Relaxed structures from a DFT study of Ti(NH)Cl adsorbed on N/Ti-terminated TiN(100)

They can include metastable forms and reference structures, such as a clean host or a free molecule. Learned potentials proposed many of the starting structures, and made any amorphous part.

A slab (ClHN49Ti49, net moment 0.2 μB), relaxed in rev-vdW-DF2 with the first 48 atoms held:
100
Lattice="10.7848 0 0 -4.148 9.9552 0 0 0 22.5" pbc="T T F"
N 0.01 0 6
Ti 2.084 0.415 6
N 4.158 0.83 6
Ti 6.232 1.244 6
N 8.306 1.659 6
Ti -0.405 2.074 6
N 1.669 2.489 6
Ti 3.743 2.904 6
N 5.817 3.318 6
Ti 7.891 3.733 6
N -0.82 4.148 6
Ti 1.254 4.563 6
N 3.328 4.978 6
Ti 5.402 5.392 6
N 7.476 5.807 6
Ti -1.234 6.222 6
N 0.84 6.637 6
Ti 2.914 7.052 6
N 4.988 7.466 6
Ti 7.062 7.881 6
N -1.649 8.296 6
Ti 0.425 8.711 6
N 2.499 9.126 6
Ti 4.573 9.54 6
Ti 0.01 0 8.115
N 2.084 0.415 8.115
Ti 4.158 0.83 8.115
N 6.232 1.244 8.115
Ti 8.306 1.659 8.115
N -0.405 2.074 8.115
Ti 1.669 2.489 8.115
N 3.743 2.904 8.115
Ti 5.817 3.318 8.115
N 7.891 3.733 8.115
Ti -0.82 4.148 8.115
N 1.254 4.563 8.115
Ti 3.328 4.978 8.115
N 5.402 5.392 8.115
Ti 7.476 5.807 8.115
N -1.234 6.222 8.115
Ti 0.84 6.637 8.115
N 2.914 7.052 8.115
Ti 4.988 7.466 8.115
N 7.062 7.881 8.115
Ti -1.649 8.296 8.115
N 0.425 8.711 8.115
Ti 2.499 9.126 8.115
N 4.573 9.54 8.115
Ti 6.22 1.239 10.218
N 8.308 1.662 10.24
Ti -0.376 2.063 10.218
Ti 3.721 2.886 10.217
N 5.816 3.319 10.238
Ti 7.899 3.735 10.209
N -0.818 4.148 10.241
Ti 1.259 4.527 10.229
N 3.328 4.978 10.241
Ti 5.404 5.395 10.212
N 7.477 5.809 10.238
Ti -1.237 6.241 10.225
N 0.841 6.633 10.243
Ti 2.91 7.056 10.21
N 4.988 7.466 10.24
Ti 7.076 7.896 10.227
Ti 0.402 8.725 10.227
N 2.496 9.123 10.24
Ti 4.58 9.541 10.22
N 0.011 0.001 10.251
Ti 2.081 0.428 10.329
N 4.155 0.83 10.25
N 1.668 2.487 10.268
N -1.649 8.303 10.254
Ti 8.289 1.673 12.227
Ti 5.829 3.341 12.225
Ti -0.839 4.154 12.229
Ti 3.344 4.982 12.231
Ti 7.464 5.802 12.231
Ti 0.858 6.63 12.23
Ti 4.981 7.449 12.232
Ti 2.507 9.112 12.233
Ti 4.252 0.853 12.29
N -0.442 2.082 12.329
N 3.775 2.929 12.329
Ti -1.629 8.204 12.325
Ti 6.551 9.935 12.291
N 2.083 0.414 12.401
N 6.242 1.251 12.39
N 7.891 3.734 12.376
N 1.253 4.581 12.396
N 5.402 5.392 12.381
N -1.231 6.199 12.367
N 2.915 7.051 12.377
N 7.044 7.865 12.361
N 0.444 8.704 12.36
N 4.56 9.537 12.391
Ti 1.65 2.568 12.464
Ti 2.073 0.475 14.301
N 1.716 2.262 14.501
Cl -1.638 8.239 15.019
H 1.558 3.055 15.128

A slab (ClHN49Ti49, net moment 0.9 μB), relaxed in rev-vdW-DF2 with the first 48 atoms held:
100
Lattice="10.7848 0 0 -4.148 9.9552 0 0 0 22.5" pbc="T T F"
N 0.01 0 6
Ti 2.084 0.415 6
N 4.158 0.83 6
Ti 6.232 1.244 6
N 8.306 1.659 6
Ti -0.405 2.074 6
N 1.669 2.489 6
Ti 3.743 2.904 6
N 5.817 3.318 6
Ti 7.891 3.733 6
N -0.82 4.148 6
Ti 1.254 4.563 6
N 3.328 4.978 6
Ti 5.402 5.392 6
N 7.476 5.807 6
Ti -1.234 6.222 6
N 0.84 6.637 6
Ti 2.914 7.052 6
N 4.988 7.466 6
Ti 7.062 7.881 6
N -1.649 8.296 6
Ti 0.425 8.711 6
N 2.499 9.126 6
Ti 4.573 9.54 6
Ti 0.01 0 8.115
N 2.084 0.415 8.115
Ti 4.158 0.83 8.115
N 6.232 1.244 8.115
Ti 8.306 1.659 8.115
N -0.405 2.074 8.115
Ti 1.669 2.489 8.115
N 3.743 2.904 8.115
Ti 5.817 3.318 8.115
N 7.891 3.733 8.115
Ti -0.82 4.148 8.115
N 1.254 4.563 8.115
Ti 3.328 4.978 8.115
N 5.402 5.392 8.115
Ti 7.476 5.807 8.115
N -1.234 6.222 8.115
Ti 0.84 6.637 8.115
N 2.914 7.052 8.115
Ti 4.988 7.466 8.115
N 7.062 7.881 8.115
Ti -1.649 8.296 8.115
N 0.425 8.711 8.115
Ti 2.499 9.126 8.115
N 4.573 9.54 8.115
N 0.011 0.001 10.238
Ti 2.094 0.389 10.222
Ti 6.234 1.242 10.22
N 8.309 1.661 10.237
Ti -0.406 2.066 10.21
N 1.668 2.493 10.242
Ti 3.747 2.903 10.212
N 5.817 3.319 10.235
Ti 7.888 3.73 10.211
N -0.82 4.151 10.243
Ti 1.251 4.604 10.23
N 3.326 4.98 10.239
Ti 5.394 5.387 10.208
N 7.478 5.808 10.241
Ti -1.215 6.251 10.231
Ti 2.885 7.056 10.213
N 4.988 7.466 10.24
Ti 7.085 7.892 10.226
Ti 4.571 9.546 10.216
N 4.159 0.821 10.254
N 0.841 6.636 10.258
N -1.646 8.296 10.255
N 2.495 9.124 10.26
Ti 0.415 8.68 10.358
Ti -0.004 0.016 12.231
Ti 8.309 1.677 12.231
Ti 1.656 2.496 12.225
Ti 5.829 3.325 12.228
Ti -0.834 4.144 12.23
Ti 3.347 4.972 12.229
Ti 7.464 5.788 12.227
Ti 5 7.457 12.224
N 2.075 0.436 12.347
Ti 4.156 0.906 12.255
N -1.267 6.195 12.344
N 2.95 7.051 12.323
Ti -1.747 8.291 12.328
Ti 2.579 9.157 12.28
N 6.242 1.263 12.374
N -0.405 2.079 12.378
N 3.746 2.906 12.383
N 7.891 3.736 12.381
N 1.26 4.534 12.38
N 5.402 5.394 12.378
Ti 0.877 6.564 12.422
N 7.031 7.875 12.363
N 4.577 9.546 12.387
N 0.421 8.71 12.473
Ti 0.272 8.458 14.396
N 0.913 6.771 14.476
H 0.864 5.979 15.123
Cl -1.913 8.678 15.104
